Relaxed crystal structures

LuNiO3 (P21/c), relaxed in HSE06:
{"group": "P2_1/n", "cell": {"a": 5.116, "b": 5.471, "c": 7.344, "beta": 89.73}, "sites": [["Lu", "4e", 0.9786, 0.0759, 0.2494], ["Ni", "2c", 0, 0.5, 0], ["Ni", "2b", 0.5, 0, 0], ["O", "4e", 0.1113, 0.4622, 0.2603], ["O", "4e", 0.678, 0.2918, 0.0579], ["O", "4e", 0.7019, 0.3157, 0.4469]]}

BaLu2NiO5 (Pnma), relaxed in r2SCAN+U:
{"group": "Pnma", "cell": {"a": 12.115, "b": 5.623, "c": 6.923}, "sites": [["Ba", "4c", 0.9035, 0.25, 0.9215], ["Lu", "4c", 0.2922, 0.25, 0.1241], ["Lu", "4c", 0.0742, 0.25, 0.4011], ["Ni", "4c", 0.6566, 0.25, 0.6947], ["O", "8d", 0.4354, 0.9975, 0.1684], ["O", "8d", 0.2254, 0.4995, 0.3661], ["O", "4c", 0.1044, 0.25, 0.0778]]}

Lu2NiHfO6 (P21/c), relaxed in r2SCAN+U:
{"group": "P2_1/n", "cell": {"a": 5.307, "b": 5.611, "c": 7.86, "beta": 88.06}, "sites": [["Lu", "4e", 0.973, 0.0673, 0.2441], ["Ni", "2c", 0, 0.5, 0], ["Hf", "2b", 0.5, 0, 0], ["O", "4e", 0.1405, 0.4379, 0.2533], ["O", "4e", 0.6898, 0.3025, 0.0777], ["O", "4e", 0.6883, 0.308, 0.435]]}

Lu3NiCo2O9 (P212121), relaxed in r2SCAN+U:
{"group": "P2_12_12_1", "cell": {"a": 15.309, "b": 5.473, "c": 7.333}, "sites": [["Lu", "4a", 0.2416, 0.0781, 0.2559], ["Lu", "4a", 0.5769, 0.0761, 0.2512], ["Lu", "4a", 0.9086, 0.0772, 0.2411], ["Ni", "4a", 0.417, -0.0028, 0.0014], ["Co", "4a", 0.7482, 0.0049, -0.0014], ["Co", "4a", 0.0846, -0.0026, 0.0003], ["O", "4a", 0.2873, 0.4622, 0.2525], ["O", "4a", 0.622, 0.4626, 0.2381], ["O", "4a", 0.954, 0.4638, 0.2593], ["O", "4a", 0.4842, 0.3168, 0.054], ["O", "4a", 0.8096, 0.2988, 0.0515], ["O", "4a", 0.144, 0.3016, 0.0619], ["O", "4a", 0.475, 0.2925, 0.4388], ["O", "4a", 0.8145, 0.3064, 0.4391], ["O", "4a", 0.1503, 0.3154, 0.4513]]}

Lu3Ni2TaO9 (P212121), relaxed in r2SCAN+U:
{"group": "P2_12_12_1", "cell": {"a": 15.738, "b": 5.598, "c": 7.672}, "sites": [["Lu", "4a", 0.2405, 0.0796, 0.2304], ["Lu", "4a", 0.5879, 0.0669, 0.2371], ["Lu", "4a", 0.8983, 0.0732, 0.2785], ["Ta", "4a", 0.4198, 0.0055, -0.0091], ["Ni", "4a", 0.7513, -0.0085, 0.0152], ["Ni", "4a", 0.0814, 0.0021, -0.0092], ["O", "4a", 0.2871, 0.4467, 0.2331], ["O", "4a", 0.6275, 0.4471, 0.2706], ["O", "4a", 0.9658, 0.4413, 0.2448], ["O", "4a", 0.4751, 0.2992, 0.0799], ["O", "4a", 0.8178, 0.312, 0.0792], ["O", "4a", 0.1435, 0.3114, 0.0375], ["O", "4a", 0.4795, 0.3175, 0.4437], ["O", "4a", 0.8133, 0.3149, 0.4472], ["O", "4a", 0.1408, 0.2913, 0.4146]]}

Lu3Ni2TaO9 (Pna21), relaxed in r2SCAN+U:
{"group": "Pna2_1", "cell": {"a": 16.94, "b": 5.215, "c": 7.63}, "sites": [["Lu", "4a", 0.0236, 0.9767, 0.2319], ["Lu", "4a", 0.3674, 0.98, 0.2807], ["Lu", "4a", 0.6877, 0.9731, 0.25], ["Ni", "4a", -0.0009, 0.4914, 0.0035], ["Ta", "4a", 0.3332, 0.5066, 0.0059], ["Ni", "4a", 0.6665, 0.501, 0.0006], ["O", "4a", 0.151, 0.13, 0.2595], ["O", "4a", 0.4846, 0.137, 0.2536], ["O", "4a", 0.8145, 0.129, 0.2451], ["O", "4a", 0.1068, 0.6731, 0.059], ["O", "4a", 0.4291, 0.6931, 0.0737], ["O", "4a", 0.7727, 0.6874, 0.0703], ["O", "4a", 0.1042, 0.7057, 0.4336], ["O", "4a", 0.4391, 0.6699, 0.4368], ["O", "4a", 0.7649, 0.6799, 0.437]]}

BiNiO3 (Pm), relaxed in r2SCAN+U:
{"group": "Pm", "cell": {"a": 5.307, "b": 15.506, "c": 5.648, "beta": 90.28}, "sites": [["Bi", "1a", 0, 0, 0], ["Bi", "1a", 0.4503, 0, 0.5259], ["Bi", "1b", 0.007, 0.5, 0.0239], ["Bi", "1b", 0.4602, 0.5, 0.5057], ["Bi", "2c", 0.4971, 0.2462, 0.4049], ["Bi", "2c", 0.9492, 0.2548, 0.8854], ["Ni", "2c", 0.4784, 0.3753, 0.9572], ["Ni", "2c", 0.4862, 0.1258, 0.9554], ["Ni", "2c", 0.9783, 0.3753, 0.4547], ["Ni", "2c", 0.9849, 0.1253, 0.4508], ["O", "1a", 0.6047, 0, 0.8829], ["O", "1a", 0.8278, 0, 0.4137], ["O", "1b", 0.628, 0.5, 0.9222], ["O", "1b", 0.8618, 0.5, 0.3825], ["O", "2c", 0.099, 0.2521, 0.5276], ["O", "2c", 0.1555, 0.4075, 0.7768], ["O", "2c", 0.1939, 0.0879, 0.7367], ["O", "2c", 0.2784, 0.4103, 0.2485], ["O", "2c", 0.3204, 0.0953, 0.2807], ["O", "2c", 0.3279, 0.2487, 0.9917], ["O", "2c", 0.6785, 0.3405, 0.6646], ["O", "2c", 0.6924, 0.1618, 0.6669], ["O", "2c", 0.8002, 0.3434, 0.1371], ["O", "2c", 0.8186, 0.1571, 0.1271]]}

Bi3Ni2TaO9 (P212121), relaxed in r2SCAN+U:
{"group": "P2_12_12_1", "cell": {"a": 16.536, "b": 5.744, "c": 8.003}, "sites": [["Bi", "4a", 0.2459, 0.0689, 0.2008], ["Bi", "4a", 0.5973, 0.0636, 0.2674], ["Bi", "4a", 0.9018, 0.063, 0.2989], ["Ta", "4a", 0.4212, 0.0081, 0.991], ["Ni", "4a", 0.7532, 0.9909, 0.0112], ["Ni", "4a", 0.0798, 0.0062, 0.993], ["O", "4a", 0.2758, 0.4713, 0.2426], ["O", "4a", 0.611, 0.4598, 0.259], ["O", "4a", 0.9396, 0.4805, 0.2454], ["O", "4a", 0.4786, 0.2879, 0.0461], ["O", "4a", 0.8149, 0.3234, 0.0266], ["O", "4a", 0.1525, 0.2953, 0.0377], ["O", "4a", 0.4783, 0.3191, 0.4783], ["O", "4a", 0.8203, 0.2906, 0.4504], ["O", "4a", 0.1406, 0.3035, 0.4772]]}

Lu3Ni2TaO9 (P21/c), relaxed in r2SCAN+U:
{"group": "P2_1/c", "cell": {"a": 9.478, "b": 5.212, "c": 16.936, "beta": 126.32}, "sites": [["Lu", "4e", 0.2785, 0.4758, 0.1252], ["Lu", "4e", 0.2438, 0.4764, 0.4361], ["Lu", "4e", 0.2318, 0.4789, 0.7677], ["Ta", "2a", 0, 0, 0], ["Ta", "2d", 0.5, 0, 0.5], ["Ni", "4e", -0.0038, 0.0078, 0.3322], ["Ni", "4e", 0.4996, -0.0043, 0.1661], ["O", "4e", 0.2519, 0.634, 0.234], ["O", "4e", 0.2416, 0.635, 0.5628], ["O", "4e", 0.2566, 0.6252, 0.9029], ["O", "4e", 0.0651, 0.1831, 0.1201], ["O", "4e", 0.0735, 0.1981, 0.4634], ["O", "4e", 0.0614, 0.1747, 0.7917], ["O", "4e", 0.4369, 0.1683, 0.2528], ["O", "4e", 0.4312, 0.1881, 0.5736], ["O", "4e", 0.4375, 0.1935, 0.9178]]}

Lu3Ni2TaO9 (Cc), relaxed in r2SCAN+U:
{"group": "Cc", "cell": {"a": 10.462, "b": 6.023, "c": 11.835, "beta": 90.62}, "sites": [["Lu", "4a", 0, 0.0022, 0.273], ["Lu", "4a", 0.3498, 0.0011, 0.2346], ["Lu", "4a", 0.6746, 0.0037, 0.2335], ["Ta", "4a", 0.1756, 0.8347, 0.0005], ["Ni", "4a", 0.008, 0.3323, -0.0002], ["Ni", "4a", 0.84, 0.8306, 0.0001], ["O", "4a", 0.0099, 0.3074, 0.1668], ["O", "4a", 0.1599, 0.8572, 0.1669], ["O", "4a", 0.8519, 0.8463, 0.1664], ["O", "4a", 0.0096, 0.3544, 0.8336], ["O", "4a", 0.192, 0.8157, 0.8365], ["O", "4a", 0.8269, 0.8191, 0.8337], ["O", "4a", 0.0177, 0.9832, 0.9744], ["O", "4a", 0.3336, 0.9896, 0.0189], ["O", "4a", 0.6719, 0.0238, 0.0211]]}

Lu3Ni2TaO9 (P21/c), relaxed in r2SCAN+U:
{"group": "P2_1/c", "cell": {"a": 15.738, "b": 5.605, "c": 9.257, "beta": 124.38}, "sites": [["Lu", "4e", 0.2444, 0.0878, 0.264], ["Lu", "4e", 0.5951, 0.0627, 0.2671], ["Lu", "4e", 0.8901, 0.0733, 0.2227], ["Ta", "2a", 0, 0, 0], ["Ta", "2d", 0.5, 0, 0.5], ["Ni", "4e", 0.337, -0.0045, 0.0103], ["Ni", "4e", 0.1645, 0.0064, 0.5043], ["O", "4e", 0.2881, 0.4544, 0.2595], ["O", "4e", 0.6243, 0.4444, 0.2381], ["O", "4e", 0.9687, 0.4438, 0.2614], ["O", "4e", 0.0849, 0.2951, 0.0827], ["O", "4e", 0.4177, 0.3157, 0.0602], ["O", "4e", 0.7456, 0.3191, 0.0508], ["O", "4e", 0.2122, 0.3084, 0.4536], ["O", "4e", 0.5316, 0.2998, 0.4237], ["O", "4e", 0.8755, 0.314, 0.4288]]}
